Relaxed structures: R-3m TlSbTe2(0001) on P43212 SiO2(100)

4 cells of TlSbTe2(0001) on 1 of SiO2(100), with [1-100] along [010]; the film is strained by −2.4% and −3.4% in the plane and +4.0% along its normal. The learned potential PET-MAD placed the film on the substrate, for up to three pairs of terminations. DFT then relaxed up to 6 Å on each side of the interface, with the rest of the substrate held and the rest of the film rigid, and the same atoms of each slab alone.

The interface (60 O, 12 Sb, 30 Si, 24 Te and 12 Tl atoms), relaxed in r2SCAN+rVV10:
138
Lattice="7.5179 0 0 0 8.595 0 0 0 56" pbc="T T F"
O 1.746 5.461 6.638
O 6.848 4.099 6.954
O 4.313 3.102 7.077
O 6.263 0.838 7.226
Si 3.008 2.274 7.467
O 1.6 2.917 7.464
Si 0.925 4.5 7.48
Si 5.441 4.102 7.604
O 3.165 0.785 7.875
Si 6.784 0.25 8.557
O 4.909 5.172 8.596
O 0.836 8.269 8.663
Si 2.357 8.466 9.047
O 0.649 4.699 9.073
O 3.238 7.124 9.117
O 5.908 7.562 9.192
Si 4.71 6.573 9.493
O 6.763 1.399 9.749
O 2.578 0.732 10.404
Si 0.804 4.277 10.616
O 2.097 3.292 10.783
O 4.579 2.41 10.882
Si 6.193 2.159 11.018
O 4.678 6.044 11.01
O 6.941 3.594 11.115
Si 3.033 2.043 11.237
O 1.006 5.618 11.473
O 6.575 1.347 12.347
Si 4.401 6.446 12.553
O 2.878 1.724 12.801
Si 1.319 6.456 12.812
O 2.869 6.871 12.791
O 5.306 7.718 12.935
O 0.436 7.793 12.854
Si 6.617 0.01 13.23
O 4.783 5.174 13.458
O 1.024 5.569 14.123
Si 2.858 2.139 14.351
O 1.547 3.026 14.646
O 4.195 2.951 14.728
O 6.638 0.425 14.78
O 6.628 3.872 14.79
Si 5.078 4.288 14.77
Si 0.642 4.298 15.028
O 2.817 0.802 15.234
O 4.701 5.1 16.106
Si 6.876 0 16.312
O 0.88 4.723 16.56
O 3.323 7.248 16.612
O 0.89 8.17 16.55
Si 2.44 8.585 16.571
O 5.971 7.323 16.694
Si 4.659 6.437 16.989
O 6.494 1.272 17.217
O 2.735 0.877 17.882
Si 0.9 4.307 18.11
O 2.212 3.421 18.405
Si 6.199 2.158 18.529
O 4.649 2.574 18.549
O 7.082 3.495 18.487
O 4.639 6.021 18.539
Si 3.117 2.149 18.787
O 0.942 5.644 18.993
O 6.654 1.323 19.828
Si 4.349 6.48 20.06
O 2.999 1.709 20.319
O 5.184 7.826 20.334
Si 1.242 6.349 20.416
O 2.798 6.794 20.387
O 0.316 7.663 20.574
Si 6.53 0.014 20.749
O 4.86 5.298 21.031
O 0.976 5.351 21.665
Si 2.784 2.181 21.825
O 1.267 2.737 21.918
O 6.368 0.526 22.264
O 3.883 3.246 22.347
Si 4.951 4.463 22.405
O 6.459 3.923 22.549
Si 0.566 4.06 22.578
O 2.949 0.814 22.702
O 4.553 5.423 23.672
O 0.759 8.117 23.723
Si 6.771 0.26 23.801
Si 2.236 0.128 23.963
O 1.131 4.139 24.076
O 5.787 7.656 24.336
O 3.15 7.529 24.538
O 6.82 1.516 24.747
Si 4.546 6.692 24.676
Tl 1.403 2.186 25.307
Tl 0.296 5.868 25.527
Te 4.703 5.901 27.077
Te 4.808 1.54 27.556
Te 1.124 3.634 27.746
Te 1.178 8.079 27.748
Sb 6.105 7.983 29.076
Sb 6.068 3.506 29.334
Sb 2.472 1.564 29.456
Sb 2.31 6.016 29.604
Te 7.204 1.503 31.043
Te 7.4 5.854 31.162
Te 3.625 3.704 31.294
Te 3.635 7.988 31.271
Tl 4.871 1.54 33.464
Tl 1.112 3.689 33.464
Tl 4.871 5.837 33.464
Tl 1.112 7.986 33.464
Te 2.361 1.539 35.713
Te 6.12 3.688 35.713
Te 2.361 5.837 35.713
Te 6.12 7.986 35.713
Sb 7.376 1.539 37.497
Sb 3.617 3.688 37.497
Sb 7.376 5.837 37.497
Sb 3.617 7.986 37.497
Te 4.876 1.541 39.28
Te 1.117 3.69 39.28
Te 4.876 5.839 39.28
Te 1.117 7.988 39.28
Tl 2.365 1.54 41.53
Tl 6.124 3.689 41.53
Tl 2.365 5.837 41.53
Tl 6.124 7.986 41.53
Te 7.373 1.539 43.779
Te 3.614 3.688 43.779
Te 7.373 5.837 43.779
Te 3.614 7.986 43.779
Sb 4.933 1.539 45.425
Sb 4.933 5.836 45.425
Sb 1.136 3.693 45.757
Sb 1.136 7.991 45.757
Te 2.411 1.54 47.426
Te 6.097 3.686 47.37
Te 2.411 5.837 47.426
Te 6.097 7.983 47.37
Tl 7.385 1.54 49.381
Tl 7.385 5.837 49.381

The strained slab of R-3m TlSbTe2(0001) alone (12 Sb, 24 Te and 12 Tl atoms), relaxed in r2SCAN+rVV10:
48
Lattice="7.5179 0 0 0 8.595 0 0 0 38.4" pbc="T T F"
Tl 7.328 1.525 7.392
Tl 7.329 5.822 7.391
Te 4.775 1.527 9.297
Te 4.775 5.823 9.297
Te 1.147 7.972 9.349
Te 1.147 3.674 9.35
Sb 6.092 7.973 10.949
Sb 6.093 3.676 10.951
Sb 2.308 1.526 11.278
Sb 2.308 5.823 11.277
Te 7.307 1.525 12.879
Te 3.639 3.674 12.907
Te 7.307 5.824 12.878
Te 3.639 7.971 12.907
Tl 4.867 1.522 15.184
Tl 1.108 3.671 15.184
Tl 4.867 5.82 15.184
Tl 1.108 7.969 15.184
Te 2.357 1.522 17.433
Te 6.116 3.67 17.433
Te 2.357 5.819 17.433
Te 6.116 7.968 17.433
Sb 7.373 1.522 19.217
Sb 3.614 3.671 19.217
Sb 7.373 5.819 19.217
Sb 3.614 7.968 19.217
Te 4.872 1.524 21
Te 1.113 3.672 21
Te 4.872 5.821 21
Te 1.113 7.97 21
Tl 2.361 1.522 23.25
Tl 6.12 3.671 23.25
Tl 2.361 5.82 23.25
Tl 6.12 7.969 23.25
Te 7.369 1.522 25.5
Te 3.61 3.67 25.5
Te 7.369 5.819 25.5
Te 3.61 7.968 25.5
Sb 4.93 1.521 27.146
Sb 4.93 5.819 27.146
Sb 1.132 3.675 27.477
Sb 1.132 7.973 27.477
Te 2.408 1.522 29.147
Te 6.093 3.668 29.09
Te 2.408 5.819 29.147
Te 6.093 7.966 29.09
Tl 7.381 1.522 31.101
Tl 7.381 5.819 31.101

The interface (60 O, 12 Sb, 30 Si, 24 Te and 12 Tl atoms), relaxed in r2SCAN+rVV10:
138
Lattice="7.5179 0 0 0 8.595 0 0 0 56" pbc="T T F"
O 5.425 8.326 6.68
O 2.884 1.712 6.904
O 6.811 2.144 7.088
O 0.409 8.173 7.259
Si 6.628 0.675 7.466
Si 4.539 7.324 7.501
O 2.97 7.532 7.6
O 5.07 5.899 7.878
Si 1.45 7.311 8.017
Si 2.995 2.366 8.299
O 4.224 3.443 8.509
O 1.241 5.816 8.472
O 1.683 3.193 8.855
O 6.755 4.186 8.886
Si 5.223 4.587 8.905
O 6.209 0.15 9.037
Si 0.768 4.413 9.242
O 3.239 1.221 9.514
O 1.117 8.314 10.13
O 4.828 5.206 10.336
Si 6.958 0.003 10.482
Si 2.688 0.225 10.613
O 3.623 7.483 10.645
O 0.91 4.816 10.797
Si 4.832 6.528 11.237
O 6.284 7.283 11.166
O 6.717 1.27 11.44
O 2.735 0.877 12.085
Si 0.9 4.307 12.312
O 2.212 3.421 12.607
Si 6.199 2.158 12.731
O 7.082 3.495 12.689
O 4.639 6.021 12.742
O 4.649 2.574 12.751
Si 3.117 2.149 12.99
O 0.942 5.644 13.195
O 6.575 1.347 14.067
Si 4.401 6.446 14.273
O 2.878 1.724 14.521
Si 1.319 6.456 14.532
O 2.869 6.871 14.512
O 0.436 7.793 14.574
O 5.306 7.718 14.656
Si 6.617 0.01 14.95
O 4.783 5.174 15.178
O 1.024 5.569 15.844
Si 2.858 2.139 16.072
O 1.547 3.026 16.366
O 4.195 2.951 16.448
O 6.638 0.425 16.5
O 6.628 3.872 16.51
Si 5.078 4.288 16.49
Si 0.642 4.298 16.749
O 2.817 0.802 16.954
O 4.701 5.1 17.826
Si 6.876 0 18.032
O 0.88 4.723 18.28
O 3.323 7.248 18.333
O 0.89 8.17 18.271
Si 2.44 8.585 18.291
O 5.971 7.323 18.415
Si 4.659 6.437 18.709
O 6.494 1.272 18.937
O 2.792 0.807 19.658
Si 1.007 4.234 19.803
O 2.329 3.331 19.934
O 7.184 3.448 20.244
O 4.497 5.894 20.195
Si 6.311 2.091 20.339
O 4.746 2.459 20.454
Si 3.173 2.106 20.554
O 1.183 5.551 20.7
Si 4.497 6.58 21.631
O 5.327 7.945 21.575
O 6.82 1.353 21.701
Si 1.435 6.382 22.043
O 0.495 7.672 21.986
O 2.787 1.934 22.113
O 3.002 6.78 22.193
Si 6.654 8.473 22.394
O 5.381 5.529 22.497
O 1.09 5.447 23.324
Si 2.994 2.316 23.686
O 3.999 3.663 23.75
Si 5.258 4.616 23.791
O 6.651 3.828 24.047
O 6.412 8.324 23.968
O 1.561 2.952 24.211
Si 0.688 4.281 24.343
O 3.557 1.174 24.592
Tl 5.731 1.514 25.412
Tl 5.562 6.576 25.458
Te 0.77 5.479 26.582
Te 0.939 1.525 27.531
Te 4.444 3.761 27.624
Te 4.58 8.046 27.692
Sb 7.062 3.705 28.873
Sb 7.13 8.161 29.324
Sb 3.179 1.726 29.489
Sb 3.475 5.872 29.502
Te 6.03 1.617 30.942
Te 5.811 5.829 31.118
Te 2.047 3.751 31.2
Te 2.083 8.034 31.295
Tl 0.83 1.576 33.425
Tl 4.589 3.725 33.425
Tl 0.83 5.874 33.425
Tl 4.589 8.023 33.425
Te 3.34 1.576 35.674
Te 7.099 3.724 35.674
Te 3.34 5.873 35.674
Te 7.099 8.022 35.674
Sb 5.842 1.576 37.458
Sb 2.083 3.725 37.458
Sb 5.842 5.873 37.458
Sb 2.083 8.022 37.458
Te 0.825 1.578 39.241
Te 4.583 3.727 39.241
Te 0.825 5.875 39.241
Te 4.583 8.024 39.241
Tl 3.336 1.576 41.491
Tl 7.095 3.725 41.491
Tl 3.336 5.874 41.491
Tl 7.095 8.023 41.491
Te 5.846 1.576 43.74
Te 2.087 3.724 43.74
Te 5.846 5.873 43.74
Te 2.087 8.022 43.74
Sb 0.767 1.575 45.387
Sb 0.767 5.873 45.387
Sb 4.565 3.73 45.718
Sb 4.565 8.027 45.718
Te 7.122 3.722 47.331
Te 7.122 8.02 47.331
Te 3.289 1.576 47.387
Te 3.289 5.874 47.387
Tl 5.833 1.576 49.342
Tl 5.833 5.874 49.342

The interface (60 O, 12 Sb, 30 Si, 24 Te and 12 Tl atoms), relaxed in r2SCAN+rVV10:
138
Lattice="7.5179 0 0 0 8.595 0 0 0 57.6" pbc="T T F"
O 2.363 1.646 6.714
O 0.344 5.317 8.003
Si 2.655 2.179 8.125
O 3.985 3.268 8.233
O 1.492 2.935 8.996
Si 0.487 4.215 9.048
Si 5.07 3.917 9.109
O 3.174 1.035 9.251
O 6.514 3.356 9.275
O 4.632 5.143 10
O 1.018 8.228 10.157
Si 2.584 0.151 10.425
O 0.75 4.811 10.581
O 6.08 7.23 10.624
O 3.426 7.381 10.598
Si 7.086 8.416 10.667
Si 4.66 6.444 10.941
O 6.59 1.172 11.267
O 2.537 0.893 11.861
Si 0.85 4.33 12.076
O 4.608 2.448 12.39
O 2.175 3.454 12.42
Si 6.183 2.169 12.532
O 7.021 3.517 12.504
O 4.672 6.048 12.492
Si 3.042 2.141 12.749
O 0.903 5.67 12.967
O 6.575 1.347 13.838
Si 4.401 6.446 14.043
O 2.878 1.724 14.291
Si 1.319 6.456 14.302
O 2.869 6.871 14.282
O 0.436 7.793 14.344
O 5.306 7.718 14.426
Si 6.617 0.01 14.72
O 4.783 5.174 14.948
O 1.024 5.569 15.614
Si 2.858 2.139 15.841
O 1.547 3.026 16.136
O 4.195 2.951 16.218
O 6.638 0.425 16.271
O 6.628 3.872 16.28
Si 5.078 4.288 16.26
Si 0.642 4.298 16.519
O 2.817 0.802 16.724
O 4.701 5.1 17.596
Si 6.876 0 17.802
O 0.89 8.17 18.041
O 0.88 4.723 18.05
O 3.323 7.248 18.103
Si 2.44 8.585 18.061
O 5.971 7.323 18.185
Si 4.659 6.437 18.479
O 6.494 1.272 18.707
O 2.735 0.877 19.373
Si 0.9 4.307 19.6
O 2.212 3.421 19.895
Si 6.199 2.158 20.019
O 4.649 2.574 20.039
O 7.082 3.495 19.977
O 4.639 6.021 20.029
Si 3.117 2.149 20.278
O 0.942 5.644 20.483
O 6.657 1.308 21.286
Si 4.505 6.413 21.586
O 2.761 1.745 21.81
Si 1.377 6.362 21.866
O 2.95 6.723 21.911
O 0.509 7.707 21.906
O 5.367 7.734 21.924
Si 6.712 0.001 22.215
O 5.051 5.123 22.378
O 1.088 5.363 23.11
Si 2.925 2.069 23.386
O 4.312 2.856 23.533
O 6.867 0.591 23.695
Si 5.124 4.223 23.718
O 1.679 2.949 23.98
O 6.669 3.8 23.975
O 3.033 0.693 24.231
Si 0.691 4.221 24.172
O 6.063 7.073 24.813
O 4.454 5.03 24.934
O 1.102 7.634 24.986
Si 7.08 8.329 25.065
Si 2.514 8.318 25.42
Si 4.983 6.328 25.787
O 3.628 7.268 25.903
O 6.931 0.588 26.372
Tl 0.377 5.108 26.751
O 5.744 5.879 27.099
Tl 1.438 0.942 27.405
Te 0.578 7.038 29.043
Te 0.446 2.948 29.053
Te 4.289 0.583 29.218
Te 4.118 4.866 29.289
Sb 6.576 0.655 30.92
Sb 2.897 7.075 30.912
Sb 2.914 2.812 30.973
Sb 6.487 5.009 30.995
Te 5.463 2.752 32.682
Te 5.485 7.115 32.704
Te 1.731 4.89 32.793
Te 1.725 0.572 32.921
Tl 4.203 0.594 35.022
Tl 0.444 2.743 35.022
Tl 4.203 4.892 35.022
Tl 0.444 7.041 35.022
Te 6.713 0.594 37.272
Te 2.954 2.743 37.272
Te 6.713 4.891 37.272
Te 2.954 7.04 37.272
Sb 1.698 0.594 39.055
Sb 5.457 2.743 39.055
Sb 1.698 4.891 39.055
Sb 5.457 7.04 39.055
Te 4.198 0.596 40.838
Te 0.439 2.744 40.838
Te 4.198 4.893 40.838
Te 0.439 7.042 40.838
Tl 6.709 0.594 43.088
Tl 2.95 2.743 43.088
Tl 6.709 4.892 43.088
Tl 2.95 7.041 43.088
Te 1.701 0.594 45.337
Te 5.46 2.743 45.337
Te 1.701 4.891 45.337
Te 5.46 7.04 45.337
Sb 4.141 0.593 46.984
Sb 4.141 4.891 46.984
Sb 0.42 2.748 47.315
Sb 0.42 7.045 47.315
Te 2.977 2.74 48.928
Te 2.977 7.038 48.928
Te 6.663 0.594 48.984
Te 6.663 4.892 48.984
Tl 1.689 0.594 50.939
Tl 1.689 4.892 50.939
